Relaxed surfaces of Fe2Te3O9 (P63/m)

Miller indices refer to the conventional cell with roughly a = 8.1 Å, c = 7.8 Å. A slab's termination, or an adsorbate's site, needn't be the most stable one. Unless it was free, the lattice is the bulk crystal's, which may come from another functional.

A (10-11) slab (8 Fe, 36 O and 12 Te atoms), relaxed in r2SCAN with the first 26 atoms held:
56
Lattice="8.1684 0 0 4.0842 10.2479 0 0 0 24.6711" pbc="T T F"
O 4.241 0.187 9.238
O 5.503 4.102 9.2
O 2.508 3.914 9.397
O 5.661 8.846 9.598
Fe 4.084 9.943 9.637
Te 10.48 6.827 9.681
O 10.833 8.658 9.795
O 1.189 1.409 9.989
O 6.769 1.158 10.253
O 3.874 6.11 10.434
Fe 4.084 4.005 10.491
Te 5.087 0.583 10.856
O 8.011 3.629 11.001
O 4.241 2.217 11.175
Te 7.165 5.263 11.321
Fe 8.168 1.841 11.686
O 4.294 9.985 11.743
O 5.483 4.688 11.923
O 2.895 4.437 12.187
O 5.503 7.436 12.381
Fe 4.084 6.152 12.539
Te 5.857 9.267 12.495
O 10.676 7.248 12.578
O 1.576 1.932 12.779
O 8.011 5.659 12.938
O 6.749 1.744 12.976
O 3.761 8.244 5.828
Te 11.341 10.011 6.139
O 4.462 4.851 6.475
O 9.584 9.715 6.651
Fe 4.188 6.706 6.8
O 5.401 2.172 7.017
O 6.935 9.496 7.061
Fe 4.148 0.712 7.405
Te 5.862 3.946 7.356
O 2.663 1.917 7.48
O 5.873 6.917 7.572
O 8.056 0.163 7.783
O 2.69 6.618 7.88
Te 6.954 8.229 8.399
Te 1.38 2.666 8.583
Te 2.704 3.18 13.593
Te 9.383 7.866 13.778
O 5.48 9.476 14.296
O 4.198 5.686 14.394
O 10.466 9.176 14.606
O 9.591 3.93 14.697
Te 6.39 1.9 14.82
Fe 8.104 5.134 14.771
O 9.402 6.598 15.115
O 6.852 3.673 15.158
Fe 3.982 9.389 15.378
O 6.755 6.377 15.527
O 7.792 0.996 15.701
Te 4.996 6.084 16.038
O 4.411 7.852 16.351

A (10-11) slab with OH added as an adsorbate (8 Fe, 1 H, 37 O and 12 Te atoms, net moment 1 μB), relaxed in r2SCAN with the first 15 atoms held:
58
Lattice="8.1684 0 0 4.0842 10.2479 0 0 0 24.6711" pbc="T T F"
O 3.761 8.244 5.824
Te 11.341 10.011 6.136
O 4.462 4.851 6.471
O 9.584 9.715 6.648
Fe 4.188 6.706 6.796
O 5.401 2.172 7.013
O 6.935 9.496 7.057
Fe 4.148 0.712 7.401
Te 5.862 3.946 7.352
O 2.663 1.917 7.476
O 5.873 6.917 7.568
O 8.056 0.163 7.779
O 2.69 6.618 7.877
Te 6.954 8.229 8.395
Te 1.38 2.666 8.579
O 4.315 0.154 9.223
O 5.448 4.085 9.165
O 2.485 3.914 9.43
O 5.681 8.831 9.632
Fe 4.097 9.93 9.621
Te 10.473 6.818 9.699
O 10.842 8.647 9.8
O 1.206 1.381 9.949
O 6.799 1.151 10.226
O 3.873 6.09 10.422
Fe 4.06 3.974 10.505
Te 5.135 0.567 10.858
O 8.021 3.633 10.921
O 4.263 2.184 11.146
Te 7.155 5.257 11.229
Fe 8.216 1.865 11.64
O 4.291 9.986 11.754
O 5.503 4.675 11.889
O 2.941 4.418 12.224
O 5.547 7.419 12.298
Fe 4.113 6.144 12.506
O 10.755 7.311 12.529
Te 5.859 9.249 12.465
O 1.629 1.914 12.71
O 8.014 5.669 12.842
O 6.786 1.882 12.949
Te 2.755 3.124 13.587
Te 9.572 7.995 13.814
O 4.3 5.629 14.34
O 5.53 9.321 14.314
O 10.701 9.246 14.639
O 9.655 3.919 14.663
Fe 8.224 5.185 14.656
Te 6.622 1.915 14.811
O 9.546 6.615 15.043
O 8.267 1.094 15.246
O 6.965 3.719 15.164
O 6.889 6.436 15.397
Fe 4.217 9.512 15.579
Te 5.161 6.063 15.93
O 4.5 7.81 16.24
O 11.757 9.92 17.216
H 11.669 9.078 17.681

A (10-11) slab with O added as an adsorbate (8 Fe, 37 O and 12 Te atoms), relaxed in r2SCAN with the first 15 atoms held:
57
Lattice="8.1684 0 0 4.0842 10.2479 0 0 0 24.6711" pbc="T T F"
O 3.761 8.244 5.824
Te 11.341 10.011 6.136
O 4.462 4.851 6.471
O 9.584 9.715 6.648
Fe 4.188 6.706 6.796
O 5.401 2.172 7.013
O 6.935 9.496 7.057
Fe 4.148 0.712 7.401
Te 5.862 3.946 7.352
O 2.663 1.917 7.476
O 5.873 6.917 7.568
O 8.056 0.163 7.779
O 2.69 6.618 7.877
Te 6.954 8.229 8.395
Te 1.38 2.666 8.579
O 4.311 0.156 9.224
O 5.446 4.082 9.164
O 2.484 3.912 9.434
O 5.676 8.828 9.629
Fe 4.089 9.93 9.621
Te 10.473 6.815 9.7
O 10.836 8.645 9.798
O 1.208 1.381 9.948
O 6.797 1.152 10.231
O 3.873 6.089 10.423
Fe 4.061 3.973 10.509
Te 5.134 0.565 10.859
O 8.018 3.626 10.933
O 4.267 2.183 11.155
Te 7.154 5.252 11.236
Fe 8.227 1.859 11.644
O 4.305 9.982 11.734
O 5.5 4.668 11.893
O 2.939 4.422 12.229
O 5.556 7.408 12.29
Te 5.891 9.239 12.407
Fe 4.114 6.146 12.513
O 10.763 7.317 12.532
O 1.632 1.917 12.72
O 8.01 5.666 12.848
O 6.811 1.859 12.976
Te 2.754 3.132 13.596
Te 9.58 8.015 13.813
O 5.593 9.378 14.248
O 4.304 5.625 14.349
O 10.712 9.271 14.622
O 9.648 3.923 14.669
Fe 8.228 5.199 14.664
Te 6.605 1.925 14.828
O 9.545 6.628 15.036
O 6.959 3.724 15.17
O 8.251 1.107 15.344
O 6.884 6.432 15.405
Fe 4.27 9.499 15.521
Te 5.155 6.069 15.942
O 4.515 7.835 16.195
O 11.947 9.951 17.144

A (10-11) slab with O added as an adsorbate (8 Fe, 37 O and 12 Te atoms, net moment 2 μB), relaxed in r2SCAN with the first 15 atoms held:
57
Lattice="8.1684 0 0 4.0842 10.2479 0 0 0 24.6711" pbc="T T F"
O 3.761 8.244 5.824
Te 11.341 10.011 6.136
O 4.462 4.851 6.471
O 9.584 9.715 6.648
Fe 4.188 6.706 6.796
O 5.401 2.172 7.013
O 6.935 9.496 7.057
Fe 4.148 0.712 7.401
Te 5.862 3.946 7.352
O 2.663 1.917 7.476
O 5.873 6.917 7.568
O 8.056 0.163 7.779
O 2.69 6.618 7.877
Te 6.954 8.229 8.395
Te 1.38 2.666 8.579
O 4.312 0.155 9.224
O 5.447 4.083 9.165
O 2.486 3.912 9.432
O 5.68 8.83 9.633
Fe 4.093 9.931 9.62
Te 10.474 6.815 9.7
O 10.839 8.645 9.797
O 1.206 1.381 9.947
O 6.797 1.154 10.226
O 3.874 6.088 10.424
Fe 4.06 3.973 10.507
Te 5.135 0.566 10.858
O 8.022 3.634 10.928
O 4.267 2.183 11.153
Te 7.154 5.257 11.231
Fe 8.219 1.866 11.643
O 4.289 9.982 11.738
O 5.503 4.672 11.893
O 2.94 4.415 12.228
O 5.544 7.415 12.305
Te 5.86 9.246 12.441
Fe 4.112 6.136 12.517
O 10.755 7.308 12.528
O 1.635 1.905 12.708
O 8.011 5.678 12.841
O 6.811 1.873 12.969
Te 2.749 3.121 13.592
Te 9.573 7.991 13.813
O 4.297 5.623 14.349
O 5.51 9.363 14.283
O 10.713 9.239 14.637
O 9.635 3.912 14.654
Fe 8.216 5.19 14.658
Te 6.618 1.926 14.828
O 9.546 6.61 15.038
O 6.946 3.735 15.17
O 8.258 1.128 15.333
O 6.885 6.439 15.397
Fe 4.221 9.47 15.568
Te 5.163 6.049 15.942
O 4.509 7.798 16.242
O 11.834 9.987 17.125

A (10-11) slab with O2H added as an adsorbate (8 Fe, 1 H, 38 O and 12 Te atoms, net moment 1 μB), relaxed in r2SCAN with the first 15 atoms held:
59
Lattice="8.1684 0 0 4.0842 10.2479 0 0 0 24.6711" pbc="T T F"
O 3.761 8.244 5.824
Te 11.341 10.011 6.136
O 4.462 4.851 6.471
O 9.584 9.715 6.648
Fe 4.188 6.706 6.796
O 5.401 2.172 7.013
O 6.935 9.496 7.057
Fe 4.148 0.712 7.401
Te 5.862 3.946 7.352
O 2.663 1.917 7.476
O 5.873 6.917 7.568
O 8.056 0.163 7.779
O 2.69 6.618 7.877
Te 6.954 8.229 8.395
Te 1.38 2.666 8.579
O 4.312 0.156 9.224
O 5.443 4.09 9.164
O 2.483 3.917 9.43
O 5.679 8.826 9.632
Fe 4.096 9.927 9.621
Te 10.471 6.816 9.698
O 10.837 8.645 9.8
O 1.208 1.38 9.948
O 6.798 1.153 10.218
O 3.866 6.093 10.435
Fe 4.057 3.976 10.507
Te 5.136 0.57 10.857
O 8.019 3.636 10.914
O 4.264 2.187 11.147
Te 7.15 5.257 11.224
Fe 8.222 1.866 11.633
O 4.285 9.983 11.743
O 5.501 4.672 11.891
O 2.926 4.419 12.226
O 5.535 7.416 12.33
Fe 4.107 6.134 12.529
Te 5.84 9.25 12.486
O 10.766 7.332 12.569
O 1.631 1.908 12.708
O 8.018 5.669 12.834
O 6.8 1.875 12.941
Te 2.746 3.126 13.592
Te 9.539 7.962 13.833
O 4.291 5.564 14.344
O 5.461 9.372 14.316
O 9.625 3.893 14.666
Fe 8.199 5.168 14.653
O 10.641 9.225 14.713
Te 6.571 1.934 14.796
O 9.538 6.58 15.05
O 6.922 3.734 15.171
O 8.178 1.136 15.357
O 6.88 6.424 15.383
Fe 4.137 9.444 15.591
Te 5.161 6.013 15.935
O 4.492 7.742 16.218
O 11.632 9.83 17.268
H 0.465 1.09 17.405
O 0.513 0.195 17.801

A (10-11) slab with O2H added as an adsorbate (8 Fe, 1 H, 38 O and 12 Te atoms, net moment 1 μB), relaxed in r2SCAN with the first 15 atoms held:
59
Lattice="8.1684 0 0 4.0842 10.2479 0 0 0 24.6711" pbc="T T F"
O 3.761 8.244 5.824
Te 11.341 10.011 6.136
O 4.462 4.851 6.471
O 9.584 9.715 6.648
Fe 4.188 6.706 6.796
O 5.401 2.172 7.013
O 6.935 9.496 7.057
Fe 4.148 0.712 7.401
Te 5.862 3.946 7.352
O 2.663 1.917 7.476
O 5.873 6.917 7.568
O 8.056 0.163 7.779
O 2.69 6.618 7.877
Te 6.954 8.229 8.395
Te 1.38 2.666 8.579
O 4.31 0.155 9.224
O 5.445 4.088 9.165
O 2.485 3.914 9.432
O 5.678 8.827 9.63
Fe 4.094 9.926 9.62
Te 10.472 6.815 9.699
O 10.836 8.644 9.798
O 1.207 1.38 9.946
O 6.795 1.155 10.216
O 3.869 6.09 10.432
Fe 4.057 3.976 10.508
Te 5.136 0.569 10.856
O 8.019 3.635 10.916
O 4.265 2.187 11.15
Te 7.149 5.256 11.228
Fe 8.218 1.865 11.633
O 4.28 9.984 11.736
O 5.5 4.673 11.896
O 2.932 4.418 12.233
O 5.539 7.42 12.314
Fe 4.112 6.139 12.526
O 10.758 7.322 12.546
Te 5.839 9.254 12.478
O 1.632 1.899 12.706
O 8.013 5.663 12.841
O 6.807 1.88 12.946
Te 2.744 3.117 13.59
Te 9.516 7.942 13.801
O 5.444 9.37 14.302
O 4.292 5.625 14.357
O 9.622 3.883 14.662
Fe 8.198 5.154 14.659
O 10.585 9.22 14.688
Te 6.548 1.931 14.798
O 9.533 6.574 15.038
O 6.918 3.725 15.174
O 8.128 1.082 15.375
O 6.893 6.427 15.398
Fe 4.103 9.466 15.57
Te 5.165 6.053 15.948
O 4.55 7.805 16.246
O 11.568 9.64 17.293
O 6.46 0.326 17.444
H 9.761 10.002 17.405

A (10-11) slab with O2H added as an adsorbate (8 Fe, 1 H, 38 O and 12 Te atoms, net moment 1 μB), relaxed in r2SCAN with the first 15 atoms held:
59
Lattice="8.1684 0 0 4.0842 10.2479 0 0 0 24.6711" pbc="T T F"
O 3.761 8.244 5.824
Te 11.341 10.011 6.136
O 4.462 4.851 6.471
O 9.584 9.715 6.648
Fe 4.188 6.706 6.796
O 5.401 2.172 7.013
O 6.935 9.496 7.057
Fe 4.148 0.712 7.401
Te 5.862 3.946 7.352
O 2.663 1.917 7.476
O 5.873 6.917 7.568
O 8.056 0.163 7.779
O 2.69 6.618 7.877
Te 6.954 8.229 8.395
Te 1.38 2.666 8.579
O 4.307 0.165 9.229
O 5.439 4.081 9.164
O 2.48 3.91 9.446
O 5.665 8.823 9.621
Fe 4.068 9.929 9.616
Te 10.471 6.804 9.702
O 10.824 8.637 9.798
O 1.21 1.379 9.942
O 6.798 1.153 10.232
O 3.868 6.084 10.434
Fe 4.06 3.984 10.517
Te 5.134 0.571 10.864
O 8.013 3.615 10.975
O 4.278 2.194 11.168
Te 7.152 5.245 11.27
Fe 8.247 1.843 11.654
O 4.332 9.964 11.694
O 5.493 4.658 11.914
O 5.586 7.383 12.244
O 2.926 4.438 12.261
Te 5.951 9.212 12.274
Fe 4.126 6.144 12.553
O 10.773 7.322 12.561
O 1.663 1.904 12.711
O 7.995 5.657 12.889
O 6.86 1.775 13.005
Te 2.75 3.13 13.61
Te 9.593 7.961 13.872
O 5.675 9.424 14.11
O 4.326 5.687 14.386
O 9.602 3.832 14.706
Fe 8.197 5.159 14.702
O 10.747 9.165 14.739
Te 6.498 1.925 14.828
O 9.567 6.544 15.057
O 6.894 3.712 15.167
Fe 4.361 9.409 15.405
O 6.908 6.38 15.511
O 7.996 1.087 15.609
Te 5.158 6.039 16.026
H 1.067 1.547 16.28
O 4.607 7.802 16.335
O 1.94 1.297 16.786
O 5.975 10.229 16.77

A (10-11) slab with O2H added as an adsorbate (8 Fe, 1 H, 38 O and 12 Te atoms, net moment 1 μB), relaxed in r2SCAN with the first 15 atoms held:
59
Lattice="8.1684 0 0 4.0842 10.2479 0 0 0 24.6711" pbc="T T F"
O 3.761 8.244 5.824
Te 11.341 10.011 6.136
O 4.462 4.851 6.471
O 9.584 9.715 6.648
Fe 4.188 6.706 6.796
O 5.401 2.172 7.013
O 6.935 9.496 7.057
Fe 4.148 0.712 7.401
Te 5.862 3.946 7.352
O 2.663 1.917 7.476
O 5.873 6.917 7.568
O 8.056 0.163 7.779
O 2.69 6.618 7.877
Te 6.954 8.229 8.395
Te 1.38 2.666 8.579
O 4.307 0.163 9.228
O 5.439 4.084 9.164
O 2.48 3.913 9.442
O 5.667 8.821 9.624
Fe 4.073 9.928 9.617
Te 10.471 6.805 9.701
O 10.826 8.638 9.8
O 1.211 1.379 9.943
O 6.798 1.152 10.228
O 3.867 6.087 10.438
Fe 4.058 3.983 10.515
Te 5.135 0.571 10.862
O 8.013 3.618 10.966
O 4.274 2.193 11.163
Te 7.151 5.248 11.262
Fe 8.242 1.846 11.649
O 4.325 9.967 11.701
O 5.493 4.659 11.909
O 2.92 4.437 12.251
O 5.575 7.39 12.274
Te 5.937 9.219 12.303
Fe 4.123 6.14 12.553
O 10.778 7.328 12.578
O 1.654 1.907 12.71
O 8 5.663 12.877
O 6.844 1.786 12.99
Te 2.744 3.134 13.606
Te 9.596 7.969 13.885
O 5.661 9.444 14.138
O 4.314 5.631 14.377
O 9.598 3.84 14.701
Fe 8.192 5.165 14.691
Te 6.487 1.937 14.814
O 10.746 9.172 14.763
O 9.559 6.55 15.065
O 6.883 3.725 15.153
Fe 4.352 9.401 15.439
O 6.893 6.384 15.49
O 7.989 1.105 15.58
Te 5.153 6.002 16.01
H 1.017 1.499 16.339
O 4.561 7.752 16.304
O 1.86 1.181 16.865
O 5.735 10.128 16.927

A (10-11) slab with OH added as an adsorbate (8 Fe, 1 H, 37 O and 12 Te atoms, net moment 1 μB), relaxed in r2SCAN with the first 15 atoms held:
58
Lattice="8.1684 0 0 4.0842 10.2479 0 0 0 24.6711" pbc="T T F"
O 3.761 8.244 5.824
Te 11.341 10.011 6.136
O 4.462 4.851 6.471
O 9.584 9.715 6.648
Fe 4.188 6.706 6.796
O 5.401 2.172 7.013
O 6.935 9.496 7.057
Fe 4.148 0.712 7.401
Te 5.862 3.946 7.352
O 2.663 1.917 7.476
O 5.873 6.917 7.568
O 8.056 0.163 7.779
O 2.69 6.618 7.877
Te 6.954 8.229 8.395
Te 1.38 2.666 8.579
O 4.305 0.174 9.231
O 5.443 4.081 9.165
O 2.481 3.908 9.447
O 5.666 8.824 9.622
Fe 4.068 9.926 9.614
Te 10.464 6.802 9.7
O 10.822 8.635 9.794
O 1.196 1.388 9.946
O 6.796 1.16 10.233
O 3.869 6.083 10.431
Fe 4.07 3.989 10.508
Te 5.131 0.579 10.867
O 8.011 3.638 11.097
O 4.286 2.206 11.173
Te 7.189 5.259 11.493
Fe 8.217 1.826 11.673
O 4.313 9.96 11.687
O 5.479 4.678 11.989
O 2.914 4.424 12.232
O 5.527 7.402 12.293
Te 5.926 9.228 12.303
Fe 4.07 6.148 12.537
O 10.615 7.218 12.459
O 1.663 1.867 12.696
O 6.83 1.738 13.008
O 8.003 5.608 13.152
Te 2.693 3.14 13.596
Te 9.415 7.877 13.74
O 5.604 9.486 14.123
O 4.14 5.799 14.405
O 10.576 9.167 14.48
O 9.503 3.852 14.619
Te 6.432 1.932 14.827
Fe 8.158 5.157 14.991
O 6.762 3.746 15.085
O 9.503 6.644 15.114
Fe 4.106 9.453 15.213
O 6.764 6.559 15.268
O 7.889 1.037 15.629
Te 5.085 6.205 15.971
O 4.505 7.971 16.287
O 8.392 5.012 16.753
H 8.795 5.857 17.011

A (10-11) slab with OH added as an adsorbate (8 Fe, 1 H, 37 O and 12 Te atoms, net moment 1 μB), relaxed in r2SCAN with the first 15 atoms held:
58
Lattice="8.1684 0 0 4.0842 10.2479 0 0 0 24.6711" pbc="T T F"
O 3.761 8.244 5.824
Te 11.341 10.011 6.136
O 4.462 4.851 6.471
O 9.584 9.715 6.648
Fe 4.188 6.706 6.796
O 5.401 2.172 7.013
O 6.935 9.496 7.057
Fe 4.148 0.712 7.401
Te 5.862 3.946 7.352
O 2.663 1.917 7.476
O 5.873 6.917 7.568
O 8.056 0.163 7.779
O 2.69 6.618 7.877
Te 6.954 8.229 8.395
Te 1.38 2.666 8.579
O 4.304 0.171 9.231
O 5.441 4.082 9.164
O 2.48 3.906 9.45
O 5.667 8.825 9.623
Fe 4.066 9.923 9.613
Te 10.465 6.799 9.7
O 10.821 8.633 9.796
O 1.194 1.387 9.944
O 6.795 1.159 10.233
O 3.869 6.083 10.435
Fe 4.07 3.99 10.51
Te 5.13 0.577 10.866
O 8.01 3.638 11.096
O 4.288 2.205 11.172
Te 7.194 5.258 11.507
Fe 8.221 1.825 11.668
O 4.307 9.957 11.686
O 5.484 4.676 11.995
O 2.922 4.42 12.237
O 5.528 7.399 12.293
Te 5.92 9.226 12.304
Fe 4.07 6.145 12.547
O 10.616 7.22 12.475
O 1.666 1.863 12.684
O 6.837 1.743 13.015
O 8.029 5.588 13.163
Te 2.705 3.122 13.594
Te 9.409 7.857 13.758
O 5.585 9.483 14.122
O 4.153 5.811 14.411
O 10.552 9.158 14.509
O 9.536 3.83 14.642
Te 6.447 1.944 14.831
Fe 8.172 5.146 15.004
O 6.788 3.763 15.08
O 9.515 6.603 15.119
Fe 4.094 9.451 15.218
O 6.77 6.581 15.262
O 7.89 1.04 15.636
Te 5.102 6.222 15.975
O 4.5 7.982 16.301
O 8.375 4.998 16.766
H 8.881 5.788 17.011

A (10-11) slab with O added as an adsorbate (8 Fe, 37 O and 12 Te atoms, net moment 2 μB), relaxed in r2SCAN with the first 15 atoms held:
57
Lattice="8.1684 0 0 4.0842 10.2479 0 0 0 24.6711" pbc="T T F"
O 3.761 8.244 5.824
Te 11.341 10.011 6.136
O 4.462 4.851 6.471
O 9.584 9.715 6.648
Fe 4.188 6.706 6.796
O 5.401 2.172 7.013
O 6.935 9.496 7.057
Fe 4.148 0.712 7.401
Te 5.862 3.946 7.352
O 2.663 1.917 7.476
O 5.873 6.917 7.568
O 8.056 0.163 7.779
O 2.69 6.618 7.877
Te 6.954 8.229 8.395
Te 1.38 2.666 8.579
O 4.301 0.175 9.232
O 5.437 4.076 9.164
O 2.474 3.908 9.456
O 5.666 8.826 9.621
Fe 4.063 9.923 9.611
Te 10.46 6.801 9.7
O 10.819 8.634 9.788
O 1.192 1.391 9.948
O 6.792 1.163 10.221
O 3.864 6.078 10.431
Fe 4.068 3.989 10.511
Te 5.132 0.582 10.868
O 8.003 3.646 11.127
O 4.276 2.204 11.174
Te 7.178 5.268 11.513
Fe 8.21 1.826 11.662
O 4.314 9.951 11.68
O 5.465 4.677 11.988
O 2.905 4.426 12.258
O 5.546 7.394 12.273
Te 5.932 9.223 12.285
O 10.624 7.229 12.438
Fe 4.071 6.154 12.536
O 1.635 1.882 12.712
O 6.797 1.682 12.972
O 7.976 5.616 13.182
Te 2.694 3.129 13.611
Te 9.425 7.867 13.735
O 5.614 9.462 14.109
O 4.194 5.851 14.404
O 10.587 9.155 14.487
O 9.541 3.845 14.691
Te 6.43 1.912 14.793
O 6.756 3.731 14.979
Fe 8.173 5.141 15.01
O 9.531 6.604 15.072
Fe 4.119 9.454 15.205
O 6.801 6.518 15.44
O 7.904 1.046 15.592
Te 5.055 6.218 16.021
O 4.531 8.001 16.312
O 8.334 4.958 16.703

A (10-11) slab with O added as an adsorbate (8 Fe, 37 O and 12 Te atoms, net moment 2 μB), relaxed in r2SCAN with the first 15 atoms held:
57
Lattice="8.1684 0 0 4.0842 10.2479 0 0 0 24.6711" pbc="T T F"
O 3.761 8.244 5.824
Te 11.341 10.011 6.136
O 4.462 4.851 6.471
O 9.584 9.715 6.648
Fe 4.188 6.706 6.796
O 5.401 2.172 7.013
O 6.935 9.496 7.057
Fe 4.148 0.712 7.401
Te 5.862 3.946 7.352
O 2.663 1.917 7.476
O 5.873 6.917 7.568
O 8.056 0.163 7.779
O 2.69 6.618 7.877
Te 6.954 8.229 8.395
Te 1.38 2.666 8.579
O 4.293 0.178 9.234
O 5.43 4.066 9.162
O 2.48 3.898 9.463
O 5.666 8.824 9.623
Fe 4.06 9.916 9.61
Te 10.465 6.79 9.702
O 10.816 8.625 9.796
O 1.187 1.385 9.944
O 6.781 1.158 10.221
O 3.873 6.075 10.431
Fe 4.079 3.985 10.517
Te 5.123 0.576 10.87
O 7.988 3.644 11.071
O 4.285 2.203 11.194
Te 7.198 5.293 11.462
Fe 8.196 1.846 11.635
O 4.293 9.966 11.673
O 5.485 4.7 11.985
O 2.903 4.433 12.261
O 5.524 7.42 12.299
Te 5.901 9.249 12.308
Fe 4.094 6.144 12.538
O 10.616 7.188 12.45
O 1.624 1.899 12.698
O 6.817 1.706 12.995
O 8.072 5.635 13.075
Te 2.623 3.169 13.624
Te 9.355 7.729 13.72
O 5.532 9.506 14.118
O 4.177 5.811 14.42
O 10.516 8.977 14.558
O 9.409 3.811 14.688
Te 6.431 1.985 14.796
O 6.753 3.824 14.966
Fe 8.166 5.132 15.089
O 9.478 6.454 15.094
O 6.845 6.498 15.213
Fe 4.04 9.397 15.21
O 7.811 1.001 15.613
Te 5.155 6.18 15.969
O 4.615 7.951 16.275
O 8.284 4.912 16.686

A (10-11) slab with O2H added as an adsorbate (8 Fe, 1 H, 38 O and 12 Te atoms, net moment 1 μB), relaxed in r2SCAN with the first 15 atoms held:
59
Lattice="8.1684 0 0 4.0842 10.2479 0 0 0 24.6711" pbc="T T F"
O 3.761 8.244 5.824
Te 11.341 10.011 6.136
O 4.462 4.851 6.471
O 9.584 9.715 6.648
Fe 4.188 6.706 6.796
O 5.401 2.172 7.013
O 6.935 9.496 7.057
Fe 4.148 0.712 7.401
Te 5.862 3.946 7.352
O 2.663 1.917 7.476
O 5.873 6.917 7.568
O 8.056 0.163 7.779
O 2.69 6.618 7.877
Te 6.954 8.229 8.395
Te 1.38 2.666 8.579
O 4.31 0.171 9.232
O 5.445 4.066 9.164
O 2.482 3.904 9.452
O 5.668 8.836 9.617
Fe 4.067 9.934 9.617
Te 10.467 6.801 9.701
O 10.826 8.635 9.802
O 1.193 1.389 9.948
O 6.796 1.164 10.25
O 3.87 6.075 10.423
Fe 4.075 3.982 10.508
Te 5.133 0.568 10.87
O 8.035 3.642 11.11
O 4.283 2.193 11.185
Te 7.192 5.276 11.44
Fe 8.223 1.839 11.685
O 4.316 9.957 11.695
O 5.487 4.674 11.944
O 5.566 7.396 12.21
O 2.951 4.4 12.258
Te 5.942 9.225 12.274
Fe 4.121 6.142 12.524
O 10.661 7.194 12.483
O 1.677 1.839 12.702
O 6.869 1.757 13.058
O 7.912 5.651 13.124
Te 2.785 3.061 13.575
Te 9.45 7.846 13.756
O 5.642 9.393 14.112
O 4.354 5.849 14.388
O 10.612 9.132 14.515
O 9.678 3.814 14.678
Te 6.508 1.87 14.89
Fe 8.255 5.045 14.95
O 9.52 6.592 15.103
O 6.903 3.654 15.244
Fe 4.156 9.394 15.221
O 7.977 0.971 15.655
O 6.84 6.403 15.785
Te 5.005 6.165 16.099
O 4.533 7.963 16.367
O 8.788 4.947 17.105
H 7.679 6.4 17.067
O 8.333 5.994 17.759

A (10-11) slab with O2H added as an adsorbate (8 Fe, 1 H, 38 O and 12 Te atoms, net moment 1 μB), relaxed in r2SCAN with the first 15 atoms held:
59
Lattice="8.1684 0 0 4.0842 10.2479 0 0 0 24.6711" pbc="T T F"
O 3.761 8.244 5.824
Te 11.341 10.011 6.136
O 4.462 4.851 6.471
O 9.584 9.715 6.648
Fe 4.188 6.706 6.796
O 5.401 2.172 7.013
O 6.935 9.496 7.057
Fe 4.148 0.712 7.401
Te 5.862 3.946 7.352
O 2.663 1.917 7.476
O 5.873 6.917 7.568
O 8.056 0.163 7.779
O 2.69 6.618 7.877
Te 6.954 8.229 8.395
Te 1.38 2.666 8.579
O 4.308 0.17 9.231
O 5.444 4.072 9.164
O 2.485 3.904 9.447
O 5.668 8.828 9.623
Fe 4.07 9.933 9.617
Te 10.472 6.801 9.702
O 10.827 8.636 9.8
O 1.197 1.386 9.945
O 6.797 1.162 10.245
O 3.874 6.078 10.426
Fe 4.071 3.982 10.511
Te 5.133 0.571 10.866
O 8.023 3.639 11.061
O 4.289 2.196 11.181
Te 7.183 5.275 11.383
Fe 8.226 1.847 11.677
O 4.311 9.964 11.696
O 5.496 4.677 11.951
O 2.942 4.409 12.242
O 5.541 7.4 12.264
Te 5.927 9.226 12.292
Fe 4.109 6.126 12.538
O 10.664 7.222 12.477
O 1.678 1.858 12.69
O 7.976 5.674 13.028
O 6.877 1.78 13.057
Te 2.742 3.102 13.592
Te 9.438 7.877 13.719
O 5.618 9.439 14.124
O 4.228 5.766 14.401
O 10.575 9.166 14.503
O 9.589 3.845 14.638
Te 6.476 1.875 14.88
Fe 8.141 5.08 14.894
O 9.52 6.609 15.069
O 6.848 3.667 15.248
Fe 4.13 9.403 15.222
O 6.806 6.458 15.477
O 7.932 0.977 15.671
Te 5.07 6.154 16.028
O 4.476 7.925 16.309
H 9.602 6.521 16.554
O 8.667 5.024 17.064
O 9.427 6.027 17.445

A (10-11) slab (8 Fe, 36 O and 12 Te atoms), relaxed in r2SCAN with the first 15 atoms held:
56
Lattice="8.1684 0 0 4.0842 10.2479 0 0 0 24.6711" pbc="T T F"
O 3.761 8.244 5.824
Te 11.341 10.011 6.136
O 4.462 4.851 6.471
O 9.584 9.715 6.648
Fe 4.188 6.706 6.796
O 5.401 2.172 7.013
O 6.935 9.496 7.057
Fe 4.148 0.712 7.401
Te 5.862 3.946 7.352
O 2.663 1.917 7.476
O 5.873 6.917 7.568
O 8.056 0.163 7.779
O 2.69 6.618 7.877
Te 6.954 8.229 8.395
Te 1.38 2.666 8.579
O 4.309 0.166 9.23
O 5.447 4.073 9.167
O 2.483 3.904 9.45
O 5.665 8.828 9.619
Fe 4.068 9.935 9.617
Te 10.475 6.804 9.704
O 10.828 8.638 9.797
O 1.205 1.381 9.942
O 6.8 1.155 10.249
O 3.878 6.076 10.42
Fe 4.063 3.978 10.517
Te 5.134 0.566 10.867
O 8.017 3.618 11.001
O 4.289 2.191 11.179
Te 7.158 5.249 11.286
Fe 8.241 1.842 11.675
O 4.333 9.965 11.695
O 5.496 4.665 11.924
O 5.581 7.393 12.217
O 2.955 4.424 12.265
Te 5.962 9.22 12.254
Fe 4.131 6.146 12.535
O 10.713 7.257 12.48
O 1.683 1.89 12.696
O 7.976 5.666 12.919
O 6.906 1.792 13.067
Te 2.757 3.112 13.61
Te 9.509 7.891 13.77
O 5.692 9.424 14.092
O 4.317 5.818 14.395
O 10.676 9.137 14.575
O 9.614 3.859 14.671
Fe 8.184 5.138 14.735
Te 6.575 1.896 14.906
O 9.545 6.556 15.041
Fe 4.237 9.407 15.237
O 6.948 3.69 15.254
O 6.904 6.402 15.536
O 8.053 0.995 15.656
Te 5.138 6.16 16.04
O 4.648 7.955 16.338
